Relaxed structures from a DFT study of the intrinsic stacking fault on (111) in a random zinc-blende Zn0.75Cd0.25Se alloy

They can include metastable forms and reference structures, such as a clean host or a free molecule. Learned potentials proposed many of the starting structures, and made any amorphous part.

The alloy (18 Cd, 72 Se and 54 Zn atoms), relaxed in r2SCAN:
144
Lattice="12.2645 -7.0809 0 0 14.1618 0 2.0441 1.1802 20.0413" pbc="T T T"
Zn 8.281 -2.395 0.381
Zn 12.234 -2.318 0.41
Cd 6.205 1.146 0.358
Zn 10.257 1.147 0.425
Cd 2.039 1.174 0.427
Zn 12.188 4.631 0.419
Cd 4.085 4.779 0.395
Zn 1.995 8.286 0.392
Zn 4.06 11.708 0.389
Zn 8.231 4.714 0.474
Zn 6.104 8.267 0.498
Zn 10.213 8.254 0.474
Se 8.354 -2.295 2.823
Se 4.066 11.653 2.838
Se 12.287 -2.322 2.89
Se 10.189 1.176 2.906
Se 12.099 4.595 2.873
Se 8.165 4.721 2.949
Se 1.954 8.221 2.874
Se 6.007 8.17 2.948
Se 10.372 8.184 2.93
Se 6.139 1.36 2.986
Se 4.046 4.764 3.026
Se 2.094 1.345 3.05
Cd 6.16 -1.166 3.725
Zn 10.297 -1.138 3.75
Zn 12.216 2.304 3.743
Zn 3.977 9.347 3.693
Cd 1.961 12.961 3.72
Zn 12.276 -4.636 3.753
Zn 8.214 2.396 3.801
Zn 4.126 2.465 3.838
Zn 6.112 5.848 3.755
Zn 2.013 5.92 3.79
Zn 10.198 5.865 3.781
Cd 8.195 9.417 3.773
Se 3.923 9.35 6.146
Se 12.165 -4.585 6.209
Se 10.268 -1.123 6.232
Se 12.248 2.349 6.224
Se 6.129 5.759 6.207
Se 4.214 2.422 6.282
Se 8.24 2.367 6.283
Se 2.039 5.886 6.276
Se 10.207 5.911 6.274
Se 1.902 12.925 6.337
Se 6.263 -1.107 6.356
Se 8.258 9.547 6.411
Zn 8.175 4.715 7.049
Zn 8.28 -2.258 7.146
Zn 12.252 -2.295 7.107
Cd 2.023 1.25 7.147
Zn 6.199 1.234 7.111
Zn 10.262 1.192 7.071
Zn 4.083 4.727 7.125
Zn 12.197 4.658 7.12
Zn 1.963 8.222 7.093
Cd 6.086 8.22 7.111
Zn 10.264 8.279 7.065
Cd 4.108 11.769 7.165
Se 10.356 1.184 9.539
Se 8.013 4.82 9.498
Se 10.403 8.339 9.514
Se 12.282 -2.328 9.586
Se 8.225 -2.17 9.607
Se 5.999 1.156 9.567
Se 12.409 4.63 9.591
Se 4.024 4.692 9.613
Se 2.029 8.231 9.575
Se 5.974 8.196 9.74
Se 2.082 1.143 9.779
Se 4.153 11.747 9.794
Zn 12.357 -4.654 10.412
Zn 6.155 -1.127 10.445
Zn 10.293 -1.107 10.419
Cd 8.171 2.363 10.439
Zn 2.032 5.913 10.425
Cd 10.236 5.875 10.424
Cd 8.193 9.467 10.394
Zn 12.324 2.335 10.463
Zn 4.075 2.377 10.5
Zn 6.012 5.864 10.483
Zn 3.989 9.396 10.5
Zn 2.111 12.93 10.484
Se 12.412 -4.648 12.854
Se 6.21 -1.031 12.898
Se 10.241 -0.976 12.879
Se 12.245 2.391 12.949
Se 2.019 5.921 12.904
Se 3.917 9.331 12.945
Se 2.197 12.879 12.943
Se 4.118 2.372 12.977
Se 6.045 5.849 12.96
Se 10.072 5.811 13.046
Se 8.188 9.295 13.021
Se 8.156 2.431 13.074
Zn 4.147 0.011 13.743
Zn 2.108 3.6 13.728
Cd 12.285 7.044 13.748
Cd 10.269 -3.451 13.774
Zn 8.211 0.097 13.775
Zn 12.301 0.053 13.767
Zn 10.223 3.503 13.845
Zn 4.037 7.033 13.783
Zn 8.058 6.987 13.813
Zn 2.003 10.585 13.825
Cd 6.052 10.64 13.75
Zn 6.104 3.546 13.854
Se 4.229 -0.103 16.207
Se 12.299 0.019 16.248
Se 8.23 0.126 16.232
Se 2.07 3.661 16.194
Se 6.102 3.532 16.327
Se 10.219 3.518 16.306
Se 7.992 7.006 16.267
Se 4.041 7.092 16.258
Se 2.017 10.592 16.304
Se 10.374 -3.478 16.386
Se 12.259 6.905 16.364
Se 6.008 10.564 16.38
Zn 12.363 -2.289 17.147
Cd 2.111 1.186 17.106
Zn 6.162 1.165 17.053
Zn 10.286 1.183 17.076
Zn 8.167 4.686 17.071
Zn 4.081 4.768 17.052
Zn 6.038 8.237 17.124
Zn 2.035 8.259 17.115
Zn 4.025 11.771 17.149
Cd 8.16 -2.324 17.195
Zn 12.249 4.611 17.169
Cd 10.147 8.197 17.216
Se 6.142 1.011 19.512
Se 10.395 1.072 19.535
Se 3.967 4.796 19.499
Se 8.306 4.803 19.518
Se 12.324 -2.406 19.624
Se 12.231 4.65 19.638
Se 2.049 8.266 19.6
Se 6.11 8.443 19.581
Se 4.024 11.803 19.624
Se 14.181 8.148 19.728
Se 8.227 -2.366 19.821
Se 10.195 8.268 19.851

The alloy (18 Cd, 72 Se and 54 Zn atoms), relaxed in r2SCAN:
144
Lattice="12.2645 -7.0809 0 0 14.1618 0 -2.0441 1.1802 20.0461" pbc="T T T"
Zn 8.272 -2.387 0.372
Cd 6.195 1.136 0.375
Zn 10.247 1.139 0.404
Cd 2.041 1.172 0.396
Zn 12.198 4.635 0.419
Zn -0.04 4.76 0.401
Cd 4.098 4.767 0.431
Zn 2.01 8.289 0.42
Zn 4.06 11.702 0.38
Zn 10.218 -5.898 0.465
Zn 8.213 4.71 0.454
Zn 6.094 8.256 0.491
Se 8.339 -2.282 2.813
Se 4.069 11.655 2.828
Se 10.388 -5.965 2.92
Se 10.169 1.153 2.881
Se 0.007 4.747 2.879
Se 8.132 4.71 2.926
Se 1.995 8.237 2.91
Se 5.995 8.156 2.942
Se -0.136 11.685 2.875
Se 2.109 1.339 3.018
Se 6.122 1.341 3.002
Se 4.08 4.746 3.065
Zn 2.011 5.899 3.734
Zn 10.175 5.853 3.686
Zn -0.072 9.365 3.684
Cd 8.185 9.415 3.707
Cd 6.147 -1.181 3.763
Zn 10.285 -1.153 3.766
Zn 0.049 2.435 3.756
Zn 8.204 2.388 3.777
Zn 6.127 5.866 3.83
Zn 4.026 9.385 3.762
Cd 1.99 12.975 3.752
Zn 4.114 2.439 3.887
Se 10.086 5.852 6.144
Se -0.145 9.347 6.139
Se 0.116 2.432 6.222
Se 2.021 5.77 6.192
Se 4.169 9.544 6.24
Se 8.091 -4.594 6.332
Se 10.229 -1.2 6.257
Se 4.147 2.374 6.348
Se 8.179 2.355 6.253
Se 6.13 5.915 6.31
Se 2.167 -1.103 6.374
Se 6.177 -1.13 6.4
Cd 10.239 -5.88 7.133
Zn 10.165 1.135 7.089
Zn 2.084 1.243 7.109
Zn 6.182 1.215 7.122
Zn -0.009 4.723 7.12
Zn 4.071 4.735 7.052
Zn 8.154 4.682 7.089
Cd 2.036 8.236 7.092
Zn 6.141 8.293 7.065
Cd -0.019 11.784 7.124
Zn 4.162 -2.304 7.157
Zn 8.196 -2.293 7.162
Se 3.918 4.835 9.501
Se 6.28 8.354 9.516
Se 8.207 -2.321 9.63
Se 4.122 -2.189 9.618
Se 10.209 1.149 9.574
Se 1.897 1.159 9.566
Se 6.267 1.202 9.582
Se 8.34 4.648 9.566
Se -0.064 4.689 9.61
Se 1.886 8.203 9.721
Se 10.256 8.214 9.765
Se 0.05 11.753 9.759
Zn 8.261 -4.664 10.399
Zn 10.222 -1.163 10.445
Zn 2.052 -1.131 10.432
Zn 6.195 -1.107 10.419
Cd 4.065 2.378 10.441
Cd 6.157 5.88 10.405
Cd 4.085 9.463 10.443
Zn -0.023 2.376 10.502
Zn 8.25 2.353 10.461
Zn 1.919 5.873 10.481
Zn 10.292 5.852 10.496
Zn -0.099 9.405 10.485
Se 8.327 -4.656 12.846
Se 10.199 -1.155 12.918
Se 2.114 -1.031 12.888
Se 6.149 -0.976 12.882
Se 8.161 2.399 12.948
Se 10.373 5.798 12.949
Se -0.168 9.337 12.934
Se 0.024 2.373 12.978
Se 5.983 5.81 13.031
Se 1.953 5.854 12.958
Se 4.062 2.434 13.076
Se 4.096 9.296 13.057
Zn 10.28 -3.48 13.731
Zn 0.058 0.013 13.744
Cd 6.191 -3.451 13.772
Zn 4.116 0.096 13.768
Zn 8.21 0.06 13.765
Zn 6.133 3.506 13.841
Zn 10.184 3.503 13.83
Zn -0.049 7.043 13.788
Zn 3.971 6.978 13.818
Cd 8.191 7.04 13.75
Cd 1.956 10.648 13.762
Zn 2.011 3.549 13.852
Se 10.249 -3.417 16.197
Se 8.214 0.025 16.249
Se 4.141 0.123 16.224
Se 0.142 14.055 16.207
Se 2.01 3.531 16.324
Se 6.134 3.521 16.303
Se 10.196 3.512 16.309
Se 3.907 7 16.273
Se -0.046 7.095 16.262
Se 6.29 -3.479 16.384
Se 8.17 6.903 16.364
Se 1.922 10.56 16.39
Zn 2.076 1.163 17.048
Cd 10.288 -5.896 17.099
Zn 8.274 -2.285 17.143
Zn 6.194 1.184 17.067
Zn 10.217 1.181 17.128
Zn 4.076 4.679 17.068
Zn -0.004 4.772 17.059
Zn 1.952 8.231 17.133
Cd 4.077 -2.325 17.195
Zn 8.163 4.611 17.177
Cd 6.061 8.199 17.22
Zn -0.061 11.767 17.154
Se 2.056 1.002 19.505
Se 6.293 1.075 19.524
Se -0.115 4.806 19.508
Se 4.208 4.787 19.514
Se 8.227 -2.4 19.617
Se 10.234 1.19 19.616
Se 8.144 4.653 19.648
Se 2.017 8.425 19.59
Se -0.062 11.797 19.628
Se 10.09 8.148 19.72
Se 4.137 -2.375 19.822
Se 6.107 8.269 19.855

The alloy (18 Cd, 72 Se and 54 Zn atoms), relaxed in r2SCAN:
144
Lattice="12.2645 -7.0809 0 0 14.1618 0 0 -2.3603 20.0466" pbc="T T T"
Zn 10.212 -5.893 0.449
Zn 8.265 -2.392 0.382
Zn 12.222 -2.331 0.403
Cd 6.202 1.135 0.378
Zn 10.247 1.141 0.409
Cd 2.023 1.172 0.381
Zn 12.194 4.637 0.423
Cd 4.097 4.772 0.448
Zn 2.007 8.292 0.408
Zn 4.058 11.711 0.378
Zn 8.219 4.708 0.47
Zn 6.098 8.263 0.472
Se 4.065 -2.493 2.826
Se 8.324 -2.289 2.825
Se 10.376 -5.949 2.9
Se 12.261 -2.352 2.882
Se 10.168 1.163 2.887
Se 12.119 4.616 2.88
Se 8.152 4.717 2.947
Se 1.991 8.245 2.895
Se 6.006 8.175 2.92
Se 2.069 1.344 3.001
Se 6.133 1.339 3.006
Se 4.077 4.759 3.086
Cd 8.188 -4.751 3.748
Cd 1.983 -1.176 3.749
Zn 10.28 -1.151 3.742
Zn 12.197 2.295 3.683
Zn 1.987 5.91 3.721
Zn 10.185 5.894 3.708
Zn 4.03 9.388 3.729
Cd 6.14 -1.178 3.794
Zn 0.018 2.421 3.802
Zn 4.092 2.422 3.826
Zn 8.207 2.393 3.81
Zn 6.141 5.893 3.806
Se 12.132 2.3 6.139
Se 10.211 -1.187 6.224
Se 1.888 5.824 6.17
Se 10.14 6.023 6.174
Se 4.208 9.523 6.198
Se 4.083 2.219 6.261
Se 0.003 2.352 6.287
Se 8.179 2.373 6.295
Se 6.235 6.005 6.274
Se 8.221 -4.662 6.385
Se 6.187 -1.184 6.437
Se 2.158 -1.128 6.371
Zn 8.225 4.756 7.037
Zn 10.232 -5.86 7.123
Zn 4.134 -2.352 7.141
Zn 12.189 -2.391 7.101
Zn 8.24 -2.332 7.14
Zn 10.199 1.133 7.079
Zn 6.139 1.19 7.092
Cd 4.079 4.707 7.092
Cd 12.227 4.73 7.134
Cd 2.058 8.277 7.106
Zn 6.185 8.343 7.107
Zn 2.032 1.192 7.162
Se 5.977 1.294 9.536
Se 8.347 4.817 9.49
Se 10.249 -5.879 9.601
Se 3.951 -2.411 9.591
Se 12.252 -2.391 9.583
Se 8.328 -2.346 9.595
Se 10.388 1.101 9.558
Se 1.983 1.153 9.644
Se 6.155 8.442 9.577
Se 3.937 4.665 9.725
Se 2.104 8.215 9.743
Se 0.027 11.749 9.766
Zn 8.238 -4.663 10.401
Zn 12.254 -4.707 10.443
Cd 6.119 -1.174 10.443
Cd 8.219 2.351 10.409
Cd 6.145 5.931 10.408
Zn 10.308 5.957 10.412
Zn 2.022 -1.177 10.495
Zn 10.3 -1.186 10.476
Zn 3.97 2.341 10.496
Zn 1.95 5.868 10.478
Zn 0.076 9.386 10.488
Zn 4.101 9.471 10.459
Se 12.237 -4.699 12.916
Se 8.192 -4.526 12.869
Se 1.875 5.795 12.929
Se 10.372 5.964 12.853
Se 0.16 9.332 12.942
Se 4.164 9.574 12.906
Se 2.07 -1.174 12.976
Se 10.205 -1.141 12.958
Se 3.999 2.314 12.97
Se 8.033 2.269 13.034
Se 6.148 5.75 13.029
Se 6.108 -1.111 13.081
Zn 0.064 0.058 13.731
Cd 10.245 3.495 13.747
Zn 2.106 10.629 13.744
Zn 10.248 -3.485 13.763
Zn 6.167 -3.449 13.768
Zn 8.176 -0.034 13.847
Zn 12.231 -0.039 13.834
Zn 6.021 3.44 13.816
Zn 1.99 3.502 13.785
Cd 4.008 7.086 13.764
Cd 8.231 7.167 13.773
Zn 4.056 0.005 13.854
Se 10.254 -3.513 16.247
Se 6.186 -3.414 16.225
Se 0.028 0.127 16.197
Se 2.188 10.516 16.207
Se 4.054 -0.006 16.328
Se 8.174 -0.017 16.31
Se 12.24 -0.029 16.312
Se 5.951 3.462 16.272
Se 1.994 3.558 16.26
Se 10.215 3.361 16.36
Se 3.965 7.018 16.39
Se 8.331 7.142 16.383
Zn 10.315 -5.822 17.138
Zn 4.121 -2.374 17.05
Zn 8.237 -2.355 17.073
Zn 12.257 -2.36 17.13
Zn 6.118 1.144 17.079
Zn 2.041 1.236 17.06
Zn 3.994 4.689 17.133
Cd 0.067 11.808 17.09
Zn 10.206 1.072 17.179
Cd 8.107 4.655 17.216
Zn 1.983 8.229 17.154
Cd 6.118 8.299 17.188
Se 4.098 -2.529 19.508
Se 8.341 -2.471 19.53
Se 1.933 1.271 19.508
Se 6.253 1.25 19.528
Se 10.265 -5.938 19.612
Se 10.188 1.112 19.65
Se 0.01 4.725 19.619
Se 4.061 4.883 19.589
Se 1.98 8.262 19.627
Se 12.123 4.603 19.708
Se 6.176 8.253 19.814
Se 8.15 4.723 19.85

The alloy (18 Cd, 72 Se and 54 Zn atoms), relaxed in r2SCAN:
144
Lattice="12.2645 -7.0809 0 0 14.1618 0 -2.0441 1.1802 20.0399" pbc="T T T"
Zn 8.268 -2.4 0.39
Zn 12.222 -2.317 0.388
Cd 6.191 1.137 0.391
Zn 10.255 1.14 0.409
Cd 2.04 1.185 0.405
Zn 12.196 4.628 0.43
Zn 8.227 4.704 0.443
Zn 2.008 8.296 0.421
Zn 4.067 11.705 0.358
Cd 4.093 4.771 0.463
Zn 6.107 8.255 0.48
Zn 10.211 8.254 0.472
Se 8.323 -2.308 2.836
Se 4.073 11.665 2.801
Se 10.37 -5.981 2.927
Se 10.182 1.16 2.885
Se 8.162 4.696 2.911
Se -0.009 4.762 2.86
Se 6.017 8.154 2.93
Se 1.99 8.255 2.913
Se -0.14 11.675 2.89
Se 2.083 1.37 3.027
Se 6.101 1.351 3.021
Se 4.064 4.768 3.102
Zn 10.268 -1.148 3.747
Zn 0.005 2.453 3.74
Zn 10.184 5.847 3.725
Zn 1.979 5.923 3.734
Zn -0.066 9.368 3.733
Zn 4.044 9.39 3.716
Cd 1.988 12.99 3.697
Cd 6.139 -1.173 3.766
Zn 8.207 2.376 3.762
Zn 6.162 5.855 3.784
Cd 8.188 9.397 3.774
Zn 4.09 2.455 3.907
Se 10.172 -1.172 6.228
Se 8.189 2.313 6.229
Se -0.035 2.532 6.196
Se 6.295 5.819 6.242
Se 10.153 5.811 6.196
Se 1.876 5.881 6.188
Se -0.13 9.362 6.202
Se 4.239 9.532 6.171
Se 2.175 -1.08 6.305
Se 8.221 -4.728 6.412
Se 6.176 -1.156 6.401
Se 4.084 2.41 6.365
Cd 4.09 7.039 6.996
Zn 6.213 -3.501 7.15
Zn 10.227 -3.471 7.114
Zn 8.207 0.017 7.122
Cd -0.032 0.069 7.115
Zn 4.161 0.051 7.144
Zn 6.198 3.496 7.053
Zn 10.169 3.502 7.076
Zn 1.999 3.59 7.083
Zn -0.094 7.058 7.091
Zn 8.243 7.06 7.122
Cd 2.018 10.596 7.122
Se 6.276 3.432 9.503
Se 6.271 -3.48 9.614
Se 10.282 -3.466 9.587
Se 4.103 -0.141 9.59
Se 8.228 0.025 9.603
Se 1.907 3.605 9.556
Se 10.202 3.562 9.56
Se 3.927 6.986 9.618
Se -0.051 7.11 9.574
Se 8.338 7.143 9.59
Se 0.01 0.066 9.749
Se 1.868 10.692 9.751
Zn 8.298 -4.672 10.363
Zn 6.202 -1.134 10.415
Zn 10.226 -1.15 10.442
Cd 4.063 2.36 10.442
Cd 6.165 5.884 10.434
Zn -0.117 9.42 10.44
Zn 2.031 -1.129 10.472
Zn 8.245 2.345 10.457
Zn -0.028 2.412 10.497
Zn 1.91 5.892 10.466
Zn 10.289 5.875 10.45
Cd 4.085 9.462 10.465
Se 8.361 -4.678 12.818
Se 10.191 -1.159 12.919
Se 2.12 -1.03 12.924
Se 6.152 -0.977 12.881
Se 8.155 2.397 12.946
Se 10.396 5.784 12.91
Se 1.943 5.87 12.948
Se -0.172 9.33 12.9
Se 0.018 2.381 12.976
Se 4.059 2.437 13.079
Se 5.989 5.808 13.059
Se 4.106 9.295 13.081
Cd 6.227 -3.463 13.746
Zn 10.281 -3.479 13.742
Zn 0.055 0.019 13.744
Cd 8.219 7.023 13.739
Zn 4.125 0.1 13.78
Zn 8.208 0.059 13.771
Zn 10.187 3.497 13.81
Zn 2.006 3.562 13.842
Zn -0.059 7.047 13.784
Zn 3.969 6.976 13.823
Cd 1.949 10.635 13.756
Zn 6.131 3.501 13.851
Se 10.246 -3.415 16.205
Se 4.142 0.128 16.233
Se 0.135 14.061 16.206
Se 8.209 0.027 16.254
Se 2.008 3.537 16.316
Se 6.129 3.518 16.314
Se 10.198 3.513 16.288
Se 3.9 6.996 16.278
Se -0.049 7.101 16.256
Se 6.298 -3.481 16.363
Se 8.18 6.903 16.354
Se 1.915 10.556 16.387
Zn 2.072 1.169 17.042
Cd 10.287 -5.893 17.113
Zn 8.269 -2.284 17.145
Zn 6.193 1.184 17.087
Zn 10.214 1.187 17.118
Zn 4.071 4.678 17.079
Zn -0.003 4.778 17.054
Zn 1.948 8.231 17.139
Zn -0.065 11.771 17.146
Cd 4.08 -2.333 17.17
Zn 8.166 4.611 17.162
Cd 6.063 8.196 17.196
Se 2.052 1.013 19.499
Se 6.293 1.069 19.546
Se -0.11 4.815 19.503
Se 4.202 4.788 19.526
Se 8.223 -2.407 19.619
Se 10.237 1.194 19.604
Se 8.153 4.648 19.632
Se 2.017 8.424 19.597
Se -0.064 11.8 19.619
Se 10.093 8.145 19.733
Se 4.14 -2.379 19.799
Se 6.111 8.261 19.832

The alloy (18 Cd, 72 Se and 54 Zn atoms), relaxed in r2SCAN:
144
Lattice="12.2645 -7.0809 0 0 14.1618 0 0 -2.3603 20.0435" pbc="T T T"
Zn 4.067 11.711 0.349
Zn 8.262 -2.396 0.392
Zn 12.226 -2.317 0.386
Cd 6.193 1.138 0.399
Zn 10.25 1.142 0.417
Cd 2.033 1.185 0.391
Zn 12.196 4.627 0.427
Zn 2.003 8.292 0.411
Zn 10.213 -5.904 0.472
Zn 8.222 4.703 0.451
Cd 4.092 4.778 0.457
Zn 6.11 8.253 0.473
Se 4.075 -2.501 2.791
Se 8.312 -2.3 2.839
Se 10.375 -5.979 2.928
Se 10.176 1.163 2.896
Se 12.122 4.591 2.886
Se 8.156 4.697 2.923
Se 0.005 4.758 2.86
Se 6.023 8.148 2.92
Se 1.983 8.24 2.901
Se 6.112 1.34 3.031
Se 2.074 1.361 3.012
Se 4.067 4.768 3.095
Cd 1.991 -1.179 3.688
Zn 10.278 -1.156 3.726
Zn 12.202 2.284 3.727
Zn 10.183 5.849 3.722
Zn 4.037 9.375 3.676
Cd 8.19 -4.762 3.761
Cd 6.124 -1.182 3.799
Zn 8.204 2.384 3.796
Zn 0.009 2.455 3.751
Zn 1.99 5.918 3.756
Zn 6.154 5.858 3.801
Zn 4.086 2.446 3.865
Se 4.226 9.509 6.12
Se 12.236 -4.542 6.21
Se 10.191 -1.187 6.2
Se 12.15 2.277 6.197
Se 10.149 5.821 6.19
Se 1.901 5.879 6.218
Se 2.174 -1.093 6.297
Se 8.179 2.331 6.273
Se 4.064 2.4 6.313
Se 6.274 5.829 6.264
Se 8.221 -4.722 6.399
Se 6.141 -1.167 6.439
Cd 12.239 -7.015 7.1
Zn 6.179 -3.545 7.119
Zn 10.223 -3.474 7.126
Zn 8.218 -0.01 7.061
Zn 12.177 -0.029 7.082
Zn 6.139 3.496 7.052
Zn 10.201 3.513 7.074
Zn 2.019 3.577 7.101
Cd 4.089 7.067 7.082
Zn 8.237 7.071 7.115
Cd 2.042 10.585 7.118
Zn 4.122 0.078 7.163
Se 8.327 -0.094 9.511
Se 5.99 3.452 9.501
Se 6.131 -3.709 9.569
Se 10.268 -3.505 9.605
Se 12.24 0.025 9.564
Se 3.966 0.071 9.619
Se 2 3.578 9.585
Se 10.383 3.621 9.551
Se 8.339 7.135 9.583
Se 0.056 0.076 9.732
Se 3.919 7.158 9.718
Se 2.063 10.673 9.752
Zn 8.243 -4.684 10.398
Cd 6.128 -1.207 10.435
Cd 8.209 2.37 10.411
Zn 1.935 5.893 10.429
Cd 6.14 5.915 10.408
Zn 10.326 5.935 10.411
Zn 0.059 9.423 10.439
Zn 10.286 -1.189 10.467
Zn 2.033 -1.145 10.528
Zn 0.005 2.419 10.474
Zn 3.986 2.38 10.455
Zn 4.074 9.477 10.492
Se 12.237 -4.687 12.946
Se 8.195 -4.52 12.87
Se 3.998 2.342 12.94
Se 1.874 5.799 12.891
Se 10.389 5.933 12.857
Se 0.169 9.33 12.903
Se 4.165 9.587 12.936
Se 2.067 -1.165 13.003
Se 10.199 -1.142 12.953
Se 8.026 2.268 13.037
Se 6.149 5.748 13.032
Se 6.108 -1.11 13.075
Zn 0.057 0.061 13.745
Zn 10.244 -3.48 13.779
Zn 6.174 -3.443 13.783
Zn 4.061 0.027 13.835
Zn 8.172 -0.036 13.845
Zn 12.232 -0.037 13.808
Zn 6.019 3.445 13.823
Zn 1.995 3.519 13.784
Cd 10.253 3.465 13.752
Cd 4.003 7.085 13.75
Cd 8.247 7.16 13.75
Zn 2.096 10.633 13.755
Se 6.188 -3.411 16.235
Se 0.024 0.128 16.211
Se 2.181 10.518 16.215
Se 10.248 -3.513 16.26
Se 4.057 0.002 16.312
Se 8.173 -0.019 16.311
Se 12.243 -0.028 16.288
Se 5.95 3.461 16.276
Se 1.998 3.564 16.256
Se 10.224 3.356 16.363
Se 3.963 7.015 16.38
Se 8.337 7.141 16.365
Zn 4.118 -2.365 17.04
Zn 8.235 -2.35 17.091
Zn 12.257 -2.354 17.117
Zn 6.118 1.142 17.081
Zn 2.043 1.24 17.051
Zn 3.996 4.692 17.137
Zn 1.982 8.226 17.147
Cd 0.066 11.811 17.11
Zn 10.31 -5.824 17.151
Zn 10.211 1.065 17.17
Cd 8.112 4.658 17.202
Cd 6.122 8.291 17.173
Se 4.098 -2.521 19.498
Se 8.335 -2.467 19.55
Se 6.245 1.249 19.53
Se 1.936 1.277 19.499
Se 10.264 -5.943 19.626
Se 10.193 1.107 19.64
Se 0.009 4.735 19.604
Se 4.061 4.888 19.593
Se 1.981 8.259 19.619
Se 12.132 4.602 19.729
Se 8.159 4.719 19.837
Se 6.183 8.243 19.8

The alloy (18 Cd, 72 Se and 54 Zn atoms), relaxed in r2SCAN:
144
Lattice="12.2645 -7.0809 0 0 14.1618 0 2.0441 1.1802 20.0449" pbc="T T T"
Zn 8.268 -2.402 0.402
Zn 12.222 -2.319 0.393
Cd 6.192 1.142 0.384
Zn 10.246 1.14 0.411
Cd 2.034 1.179 0.405
Zn 12.197 4.631 0.431
Zn 8.228 4.701 0.443
Cd 4.085 4.774 0.436
Zn 2.006 8.292 0.401
Zn 4.06 11.708 0.351
Zn 6.113 8.258 0.47
Zn 10.21 8.257 0.487
Se 8.322 -2.311 2.849
Se 4.065 11.657 2.792
Se 12.263 -2.322 2.869
Se 10.169 1.165 2.89
Se 12.127 4.599 2.891
Se 8.164 4.693 2.912
Se 1.99 8.24 2.889
Se 6.029 8.154 2.917
Se 10.365 8.19 2.946
Se 6.106 1.343 3.014
Se 2.077 1.357 3.027
Se 4.051 4.756 3.071
Zn 10.275 -1.146 3.741
Zn 12.206 2.281 3.699
Zn 6.14 5.844 3.738
Zn 1.988 5.92 3.748
Zn 10.184 5.852 3.732
Zn 4.041 9.371 3.681
Cd 1.995 12.982 3.721
Zn 12.275 -4.628 3.759
Cd 6.125 -1.182 3.76
Zn 8.191 2.381 3.792
Cd 8.183 9.402 3.817
Zn 4.092 2.445 3.877
Se 4.224 9.499 6.128
Se 12.25 -4.548 6.218
Se 10.188 -1.169 6.22
Se 12.155 2.267 6.161
Se 6.24 5.803 6.186
Se 10.139 5.819 6.204
Se 1.907 5.884 6.211
Se 8.148 2.322 6.27
Se 4.084 2.398 6.33
Se 2.186 13.07 6.332
Se 6.142 -1.165 6.396
Se 8.198 9.446 6.464
Zn 10.192 3.478 7.015
Zn 10.24 -3.464 7.117
Zn 8.193 -0.014 7.079
Zn 12.193 -0.019 7.089
Zn 6.138 3.525 7.092
Zn 2.041 3.586 7.093
Zn 8.165 7.029 7.065
Cd 4.105 7.051 7.083
Cd 12.237 7.14 7.122
Cd 2.031 10.57 7.111
Zn 4.155 0.074 7.179
Zn 6.138 10.654 7.153
Se 8.202 -0.148 9.539
Se 10.362 3.435 9.47
Se 8.021 6.972 9.51
Se 10.376 -3.458 9.585
Se 12.301 0.023 9.576
Se 4.112 0.067 9.645
Se 2.1 3.612 9.573
Se 6.015 3.6 9.562
Se 5.949 10.691 9.615
Se 4.047 7.111 9.722
Se 2.02 10.636 9.742
Se 12.404 7.169 9.755
Zn 12.382 -4.63 10.414
Zn 6.124 -1.142 10.407
Zn 10.286 -1.13 10.41
Cd 8.167 2.341 10.431
Cd 8.167 9.462 10.364
Zn 12.295 2.325 10.49
Zn 4.067 2.4 10.464
Zn 2.025 5.921 10.457
Zn 6.039 5.884 10.479
Cd 10.211 5.867 10.451
Zn 4.013 9.441 10.502
Zn 2.139 12.991 10.48
Se 12.444 -4.645 12.859
Se 6.209 -1.028 12.871
Se 10.237 -0.974 12.874
Se 2.012 5.929 12.935
Se 3.951 9.35 12.949
Se 2.239 12.887 12.937
Se 4.108 2.383 12.953
Se 12.237 2.392 12.974
Se 6.053 5.869 12.957
Se 8.193 9.289 12.997
Se 8.152 2.434 13.068
Se 10.073 5.804 13.073
Cd 10.279 -3.459 13.746
Zn 4.166 0.029 13.747
Cd 12.306 7.036 13.723
Zn 8.206 0.097 13.762
Zn 12.289 0.053 13.789
Zn 2.117 3.611 13.757
Zn 6.099 3.556 13.831
Zn 4.042 7.049 13.782
Zn 8.066 6.994 13.828
Zn 2.018 10.588 13.812
Cd 6.083 10.657 13.765
Zn 10.213 3.497 13.869
Se 4.237 -0.095 16.207
Se 8.23 0.129 16.22
Se 2.077 3.663 16.217
Se 12.296 0.022 16.267
Se 6.1 3.54 16.308
Se 10.217 3.517 16.326
Se 12.271 6.9 16.345
Se 7.998 7.011 16.278
Se 4.044 7.1 16.258
Se 2.024 10.594 16.293
Se 10.382 -3.481 16.363
Se 6.019 10.567 16.389
Zn 6.169 1.177 17.045
Cd 2.113 1.18 17.113
Zn 10.278 1.18 17.09
Zn 8.159 4.687 17.074
Zn 4.09 4.778 17.058
Zn 6.04 8.238 17.132
Zn 2.04 8.266 17.121
Zn 4.028 11.773 17.139
Cd 8.178 -2.32 17.184
Zn 12.358 -2.291 17.152
Zn 12.258 4.612 17.167
Cd 10.167 8.198 17.204
Se 6.14 1.017 19.501
Se 3.971 4.808 19.504
Se 8.29 4.793 19.522
Se 12.309 -2.408 19.628
Se 10.377 1.065 19.55
Se 12.242 4.647 19.637
Se 2.053 8.272 19.607
Se 6.109 8.43 19.588
Se 4.022 11.801 19.614
Se 14.174 8.145 19.735
Se 8.228 -2.373 19.808
Se 10.205 8.259 19.839
